Relaxed crystal structures

HgXe (Pm-3m), relaxed in r2SCAN+rVV10:
{"group": "Pm-3m", "cell": {"a": 4.522}, "sites": [["Hg", "1a", 0, 0, 0], ["Xe", "1b", 0.5, 0.5, 0.5]]}

CsI (Pm-3m), relaxed in PBEsol:
{"group": "Pm-3m", "cell": {"a": 4.507}, "sites": [["Cs", "1a", 0, 0, 0], ["I", "1b", 0.5, 0.5, 0.5]]}
